Relaxed surfaces of Y2Pd2O5 (P42/m)

Miller indices refer to the conventional cell with roughly a = 6.5 Å, c = 5.5 Å. A slab's termination, or an adsorbate's site, needn't be the most stable one. Unless it was free, the lattice is the bulk crystal's, which may come from another functional.

A (201) slab (30 O, 12 Pd and 12 Y atoms), relaxed in r2SCAN:
54
Lattice="6.4047 0 0 0 12.6685 0 0 0 23.7478" pbc="T T F"
O 1.054 1.447 7.82
O 2.304 7.66 8.208
O 6.391 10.72 8.438
Pd 1.823 5.779 8.579
O 3.844 0.72 8.7
Y 1.602 12.251 8.731
Pd 2.549 2.407 8.768
O 1.179 3.885 9.024
Y 5.766 2.147 9.121
Y 0.616 8.81 9.176
O 5.215 7.102 9.287
Pd 3.789 8.501 9.332
O 2.601 10.17 9.411
Pd 4.478 5.253 9.531
Y 4.772 11.515 9.738
O 3.912 3.37 9.94
O 6.378 0.266 10.019
O 1.218 6.229 10.408
O 5.168 9.363 10.574
O 2.5 12.365 10.95
O 6.382 2.635 11.227
Y 1.629 4.102 11.26
Pd 1.938 10.5 11.324
O 3.841 5.514 11.454
Pd 2.6 7.119 11.516
O 1.243 8.601 11.574
Y 5.74 6.999 11.677
Y 0.664 0.671 12.07
Pd 3.805 0.551 12.231
O 5.161 11.738 12.174
O 2.564 2.155 12.294
Pd 4.466 9.839 12.424
Y 4.775 3.568 12.488
O 0.023 5.035 12.52
O 3.905 7.973 12.798
O 1.237 10.976 13.174
O 5.187 1.441 13.339
O 0.026 7.404 13.729
O 2.492 4.3 13.808
Y 1.633 8.823 14.01
Pd 1.927 2.417 14.217
O 3.803 10.168 14.337
Pd 2.615 11.837 14.416
O 1.19 0.568 14.461
Y 0.639 5.523 14.627
Y 5.788 11.528 14.572
O 5.225 3.785 14.724
Pd 3.855 5.263 14.98
O 2.561 6.95 15.048
Y 4.803 8.087 15.017
Pd 4.581 1.891 15.169
O 0.013 9.619 15.309
O 4.1 0.009 15.54
O 5.35 6.223 15.928

A (201) slab with H added as an adsorbate (1 H, 30 O, 12 Pd and 12 Y atoms, net moment 1 μB), relaxed in r2SCAN with the first 34 atoms held:
55
Lattice="6.4047 0 0 0 12.6685 0 0 0 23.7478" pbc="T T F"
O 1.054 1.447 6.57
O 2.304 7.66 6.958
O 6.391 10.72 7.188
Pd 1.823 5.779 7.329
O 3.844 0.72 7.45
Pd 2.549 2.407 7.518
Y 1.602 12.251 7.481
O 1.179 3.885 7.774
Y 5.766 2.147 7.871
Y 0.616 8.81 7.926
O 5.215 7.102 8.037
Pd 3.789 8.501 8.082
O 2.601 10.17 8.161
Pd 4.478 5.253 8.281
Y 4.772 11.515 8.488
O 3.912 3.37 8.69
O 6.378 0.266 8.769
O 1.218 6.229 9.158
O 5.168 9.363 9.324
O 2.5 12.365 9.7
O 6.382 2.635 9.977
Y 1.629 4.102 10.01
Pd 1.938 10.5 10.074
O 3.841 5.514 10.204
Pd 2.6 7.119 10.266
O 1.243 8.601 10.324
Y 5.74 6.999 10.427
Y 0.664 0.671 10.82
O 5.161 11.738 10.924
Pd 3.805 0.551 10.981
O 2.564 2.155 11.044
Y 4.775 3.568 11.238
Pd 4.466 9.839 11.174
O 0.023 5.035 11.27
O 3.905 7.968 11.543
O 1.217 10.982 11.92
O 5.194 1.438 12.088
O 2.509 4.398 12.581
O 6.374 7.35 12.557
Y 1.559 8.852 12.759
Pd 1.878 2.463 13.085
O 3.751 10.165 13.077
O 1.108 0.558 13.244
Pd 2.568 11.856 13.178
Y 0.669 5.429 13.325
Y 5.754 11.63 13.302
O 5.174 3.87 13.502
Y 4.732 8.195 13.701
Pd 3.817 5.347 13.761
Pd 4.512 1.939 13.919
O 2.543 7.026 13.854
O 6.349 9.656 14.038
O 4.048 0.057 14.286
O 5.333 6.293 14.897
H 5.198 6.005 15.802

A (201) slab (30 O, 12 Pd and 12 Y atoms), relaxed in HSE06+D4 with the first 34 atoms held:
54
Lattice="6.4047 0 0 0 12.6685 0 0 0 23.7478" pbc="T T F"
O 1.054 1.447 6.57
O 2.304 7.66 6.958
O 6.391 10.72 7.188
Pd 1.823 5.779 7.329
O 3.844 0.72 7.45
Pd 2.549 2.407 7.518
Y 1.602 12.251 7.481
O 1.179 3.885 7.774
Y 5.766 2.147 7.871
Y 0.616 8.81 7.926
O 5.215 7.102 8.037
Pd 3.789 8.501 8.082
O 2.601 10.17 8.161
Pd 4.478 5.253 8.281
Y 4.772 11.515 8.488
O 3.912 3.37 8.69
O 6.378 0.266 8.769
O 1.218 6.229 9.158
O 5.168 9.363 9.324
O 2.5 12.365 9.7
O 6.382 2.635 9.977
Y 1.629 4.102 10.01
Pd 1.938 10.5 10.074
O 3.841 5.514 10.204
Pd 2.6 7.119 10.266
O 1.243 8.601 10.324
Y 5.74 6.999 10.427
Y 0.664 0.671 10.82
O 5.161 11.738 10.924
Pd 3.805 0.551 10.981
O 2.564 2.155 11.044
Y 4.775 3.568 11.238
Pd 4.466 9.839 11.174
O 0.023 5.035 11.27
O 3.914 7.982 11.512
O 1.254 10.957 11.914
O 5.18 1.454 12.063
O 0.02 7.405 12.449
O 2.442 4.28 12.572
Y 1.618 8.813 12.729
Pd 1.913 2.405 12.921
O 1.215 0.557 13.141
O 3.795 10.159 13.058
Pd 2.621 11.817 13.137
Y 0.62 5.535 13.347
Y 5.79 11.501 13.281
O 5.199 3.778 13.45
Pd 3.833 5.262 13.687
O 2.551 6.936 13.741
Y 4.787 8.082 13.717
Pd 4.613 1.875 13.881
O -0.001 9.598 14.014
O 4.136 0.001 14.218
O 5.323 6.223 14.61

A (201) slab with H added as an adsorbate (1 H, 30 O, 12 Pd and 12 Y atoms, net moment 1 μB), relaxed in HSE06+D4 with the first 34 atoms held:
55
Lattice="6.4047 0 0 0 12.6685 0 0 0 23.7478" pbc="T T F"
O 1.054 1.447 6.57
O 2.304 7.66 6.958
O 6.391 10.72 7.188
Pd 1.823 5.779 7.329
O 3.844 0.72 7.45
Pd 2.549 2.407 7.518
Y 1.602 12.251 7.481
O 1.179 3.885 7.774
Y 5.766 2.147 7.871
Y 0.616 8.81 7.926
O 5.215 7.102 8.037
Pd 3.789 8.501 8.082
O 2.601 10.17 8.161
Pd 4.478 5.253 8.281
Y 4.772 11.515 8.488
O 3.912 3.37 8.69
O 6.378 0.266 8.769
O 1.218 6.229 9.158
O 5.168 9.363 9.324
O 2.5 12.365 9.7
O 6.382 2.635 9.977
Y 1.629 4.102 10.01
Pd 1.938 10.5 10.074
O 3.841 5.514 10.204
Pd 2.6 7.119 10.266
O 1.243 8.601 10.324
Y 5.74 6.999 10.427
Y 0.664 0.671 10.82
O 5.161 11.738 10.924
Pd 3.805 0.551 10.981
O 2.564 2.155 11.044
Y 4.775 3.568 11.238
Pd 4.466 9.839 11.174
O 0.023 5.035 11.27
O 3.916 7.975 11.507
O 1.23 10.946 11.906
O 5.178 1.458 12.069
O 6.364 7.346 12.532
O 2.467 4.404 12.604
Y 1.543 8.834 12.735
O 3.739 10.149 13.046
Pd 1.839 2.447 13.066
Pd 2.557 11.822 13.147
O 1.096 0.51 13.192
Y 0.642 5.427 13.298
Y 5.766 11.614 13.266
O 5.138 3.87 13.482
Pd 3.788 5.349 13.734
Y 4.719 8.197 13.657
O 2.543 7.015 13.817
Pd 4.526 1.92 13.877
O 6.337 9.64 13.996
O 4.07 0.044 14.21
O 5.293 6.288 14.841
H 5.15 6.022 15.749
